Crystal record: KNaHOCl (Pm)

KNaHOCl was modelled from K2HOCl (P21/m; itself a constructed crystal) by replacing 50% of the K by Na in an ordered pattern.

Method
The geometry is from r2SCAN (our DFT code, 500 eV cutoff) under symmetry constraints. Single-point runs followed with the hybrid HSE06 (our DFT code). Values from PBEsol (our DFT code) follow a separate relaxation.

Computing times, on virtual CPUs of a shared AMD EPYC server
Method | k-points | One run
r2SCAN (our DFT code) | 5×7×4 | 89 s on 1 CPU
PBEsol (our DFT code) | 5×7×4 | 51 s on 1 CPU
r2SCAN+D3(BJ) (our DFT code) | 5×7×4 | 39 s on 1 CPU
DSH (VASP) | 3×4×2 | not given
HSE06 (our DFT code) | 3×4×2 | 61 s on 1 CPU
HSE06+BSE (VASP) | 4×6×3 | not given
One run is the wall time to compute the 10-atom cell from scratch, at fixed geometry with those k-points, plus any analysis of its bands, orbitals and charges, which differs between methods. One run of DSH (VASP) leaves out the run for its permittivity. Semilocal runs correct the energies, forces and stresses of HSE06 (our DFT code) for a coarse k-mesh, and a single run's time leaves them out. The time of a method with +BSE in its name includes its semilocal bands and screening, but not the run whose gap it borrows.

The HSE06 k-mesh is coarse, which can put its gap about 0.05 eV off.

Structure
The crystal is monoclinic (Pm). Its primitive cell in extended XYZ format, in Å:
10
Lattice="-1.8585 0 -6.0022 0 3.8235 0 7.8779 0 -0.0097" pbc="T T T"
H 1.243 2.868 -3.873
H 5.108 0.956 -2.138
O 1.306 2.868 -4.836
O 5.108 0.956 -1.174
Cl 4.81 2.868 -4.217
Cl 0.693 0.956 -1.737
K 3.162 2.868 -1.424
K -0.64 0.956 -4.617
Na 2.778 0.956 -4.997
Na 6.53 2.868 -1.048

Properties
Band gap (eV): r2SCAN gives 4.57, HSE06 gives 5.56, PBEsol gives 3.85
Formation energy (eV/atom): r2SCAN gives −1.716, PBEsol gives −1.581
Volume per atom (Å³): r2SCAN gives 18.09, PBEsol gives 17.82
Mean static permittivity: r2SCAN gives 6.0, PBEsol gives 6.9

In r2SCAN the gap is direct; the valence edge is mainly O p. The hybrid DSH in the program VASP disagrees on the band gap, giving 8.38 eV. Local-orbital LDA in the program SIESTA disagrees on the volume per atom, giving 16.41 Å³. Local-orbital PBEsol in the program CP2K has no result, as its relaxation didn't settle in 14 steps. Excitons were added by the Bethe-Salpeter equation (HSE06+BSE, in VASP), on PBEsol bands moved rigidly to the gap of HSE06. In tests, such excitons' binding energies lay up to 35% above those of published calculations. The ions are held still. In a polar crystal their screening weakens the real binding, at times severalfold if it is well under 1 eV. The equation's k-mesh and limited bands can put its refractive index 5% off, or 10% near the absorption edge. HSE06's gap is often 1 to 3 eV too narrow in a wide-gap crystal, and about 1 eV in a thin film, which puts the excitons too low by as much, and an index up to 15% too high. In HSE06+BSE, the lowest direct exciton's binding energy is 1.27 eV, the lowest bright exciton's energy is 4.30 eV and the mean refractive index at 589 nm is 1.70. The binding energy counts from the smallest direct gap, and that exciton is bright.

Stability
At 0 K, r2SCAN finds no imaginary vibration at the zone centre, though PBEsol finds almost no stiffness against one strain. Its r2SCAN energy of mixing from K2HOCl and Na2HOCl in the P21/m structure is +10 meV/atom.